Relaxed structures from a DFT study of Cl on O's site next to N on O's site in Al2O3 (R-3c)

They can include metastable forms, forms that only their symmetry keeps from distorting, and reference structures, such as a clean host or a free molecule. Many lattices were held, and may come from another functional. Learned potentials proposed many of the starting structures, and made any amorphous part.

A supercell with the defect (76 Al, 1 Cl, 1 N and 112 O atoms), relaxed in r2SCAN:
190
Lattice="4.7596 10.9917 -4.3321 7.1393 -9.6178 -4.3321 -11.8989 -1.374 -4.3321" pbc="T T T"
Al -0.002 -0.008 -11.081
Al 0.01 -2.762 -10.608
Al -2.374 1.386 -10.597
Al 2.362 1.376 -10.582
O -3.112 -5.389 -9.758
O -0.915 -4.143 -9.775
O -3.096 -2.871 -9.774
O 1.651 -2.866 -9.752
O -0.716 -1.276 -9.784
O -3.301 0.004 -9.765
O 1.457 -0.01 -9.753
O -0.728 1.262 -9.753
O -3.111 2.869 -9.764
O -0.92 4.136 -9.768
O -3.113 5.394 -9.756
O 4.025 -1.268 -9.742
O 6.199 0.009 -9.723
O 4.004 1.258 -9.722
O 1.645 2.863 -9.746
Al -2.367 -1.372 -8.991
Al -4.765 -5.493 -8.905
Al 0.011 -5.489 -8.912
Al 2.38 -1.381 -8.905
Al 7.135 -1.372 -8.904
Al -4.748 2.749 -8.902
Al 4.746 2.746 -8.889
Al 0.002 2.761 -8.9
Al -2.394 6.879 -8.907
Al -2.378 -4.167 -8.463
Al -2.385 4.155 -8.453
Al -4.763 -8.238 -8.42
Al 2.395 -4.126 -8.433
Al -4.738 -0.008 -8.422
Al 0.02 -0.002 -8.435
Al 4.756 0.004 -8.403
Al 9.524 0 -8.424
Al 2.377 4.114 -8.412
Al -4.771 8.239 -8.432
O -1.568 -2.725 -7.656
O -1.44 2.815 -7.657
O -3.849 -9.621 -7.583
O -6.412 -8.351 -7.584
O -1.69 -8.351 -7.572
O -4.034 -6.756 -7.58
O 0.719 -6.759 -7.573
O -6.222 -5.486 -7.586
O -1.458 -5.511 -7.586
O 3.303 -5.485 -7.57
O 0.752 -4.258 -7.592
O -4.027 -4.243 -7.594
O 5.49 -4.21 -7.583
O -6.416 -2.639 -7.58
O 3.115 -2.637 -7.584
O 7.868 -2.635 -7.588
O -3.816 -1.447 -7.629
O 0.938 -1.383 -7.591
O 5.683 -1.369 -7.575
O 10.442 -1.381 -7.595
O -1.644 -0.172 -7.647
O -6.39 -0.118 -7.565
O 3.113 -0.114 -7.574
O 7.87 -0.11 -7.58
O -3.988 1.486 -7.584
O 0.748 1.488 -7.61
O 5.489 1.488 -7.57
O 10.247 1.487 -7.583
O -6.206 2.736 -7.57
O 3.306 2.749 -7.573
O 8.061 2.752 -7.581
O -4.027 4.014 -7.593
O 0.741 4.016 -7.571
O 5.488 4.013 -7.571
O -6.406 5.602 -7.591
O -1.653 5.622 -7.589
O 3.109 5.605 -7.581
O -3.846 6.869 -7.587
O 0.918 6.864 -7.584
O -6.413 8.125 -7.593
O -1.671 8.138 -7.572
O -4.051 9.725 -7.577
Al 9.523 -2.752 -6.762
Al -2.235 1.458 -6.829
Al -7.138 -6.864 -6.75
Al -2.397 -6.866 -6.727
Al 2.38 -6.863 -6.735
Al -4.777 -2.771 -6.747
Al 0.085 -2.79 -6.749
Al 4.763 -2.742 -6.74
Al -7.14 1.367 -6.734
Al 2.377 1.374 -6.737
Al 7.141 1.378 -6.738
Al -4.757 5.49 -6.747
Al -0.002 5.489 -6.739
Al 4.759 5.497 -6.737
Al -2.426 9.602 -6.7
Al -2.254 -1.639 -6.429
Al -4.761 -5.498 -6.263
Al -0.004 -5.517 -6.255
Al -7.172 -1.385 -6.262
Al 2.397 -1.366 -6.255
Al 7.14 -1.376 -6.262
Al -9.521 2.747 -6.264
Al -2.378 6.87 -6.262
Al 2.377 6.871 -6.256
Al 7.134 6.871 -6.262
Al 2.381 -9.605 -6.18
Al 4.764 -5.481 -6.244
Al -4.751 2.739 -6.245
Al 0.013 2.737 -6.201
Al 4.765 2.748 -6.245
O -3.298 -2.807 -5.453
O -0.709 -1.548 -5.455
O 4.026 -9.73 -5.392
O 1.638 -8.128 -5.389
O 6.409 -8.126 -5.412
O -0.927 -6.878 -5.41
O 3.835 -6.865 -5.409
O -3.112 -5.615 -5.415
O 1.648 -5.611 -5.413
O 6.415 -5.597 -5.4
O -5.497 -4.014 -5.418
O -0.721 -4.033 -5.42
O 4.033 -4.005 -5.41
O -8.081 -2.753 -5.417
O 1.48 -2.76 -5.428
O 6.221 -2.743 -5.416
O -10.262 -1.494 -5.42
O -5.557 -1.513 -5.375
O 4.04 -1.483 -5.414
Cl -3.221 -0.036 -5.423
O -7.888 0.109 -5.407
O 1.675 0.106 -5.415
O 6.419 0.111 -5.413
O -10.441 1.379 -5.409
O -5.729 1.374 -5.383
N -0.961 1.386 -5.428
O 3.853 1.374 -5.407
O -7.884 2.645 -5.409
O 1.687 2.644 -5.412
O 6.419 2.635 -5.405
O -3.146 2.68 -5.388
O -5.488 4.231 -5.422
O 4.041 4.235 -5.409
O -0.728 4.269 -5.416
O -3.302 5.506 -5.42
O 1.464 5.502 -5.412
O 6.22 5.495 -5.414
O -0.729 6.774 -5.421
O 4.029 6.758 -5.423
O 1.645 8.357 -5.417
O 6.4 8.351 -5.427
O 3.831 9.613 -5.416
Al 4.763 -8.237 -4.57
Al -2.376 -4.147 -4.568
Al 2.382 -4.127 -4.572
Al -9.544 -0.014 -4.573
Al -0.024 0.025 -4.637
Al 4.767 0.004 -4.573
Al -2.378 4.148 -4.578
Al 2.389 4.127 -4.574
Al 4.754 8.243 -4.586
Al -5.061 -0.027 -4.402
Al 2.375 -6.869 -4.085
Al -4.778 -2.774 -4.082
Al -0.006 -2.748 -4.098
Al 4.753 -2.745 -4.095
Al -7.226 1.426 -4.08
Al 2.373 1.373 -4.089
Al 0 5.501 -4.096
Al 4.77 5.488 -4.092
Al -2.275 1.486 -4.03
O 3.106 -5.38 -3.252
O 0.917 -4.122 -3.254
O -1.668 -2.855 -3.262
O 3.103 -2.857 -3.254
O 0.716 -1.262 -3.271
O 3.115 5.38 -3.256
O -4.11 -1.278 -3.201
O -6.335 0.035 -3.174
O -1.482 -0.002 -3.207
O 3.303 -0.001 -3.247
O -4.057 1.256 -3.219
O 0.74 1.266 -3.224
O -1.637 2.929 -3.192
O 3.115 2.857 -3.242
O 0.928 4.127 -3.249
Al -2.401 -1.373 -2.4
Al 2.358 -1.376 -2.419
Al 0.022 2.755 -2.393
Al -0.014 0 -1.948
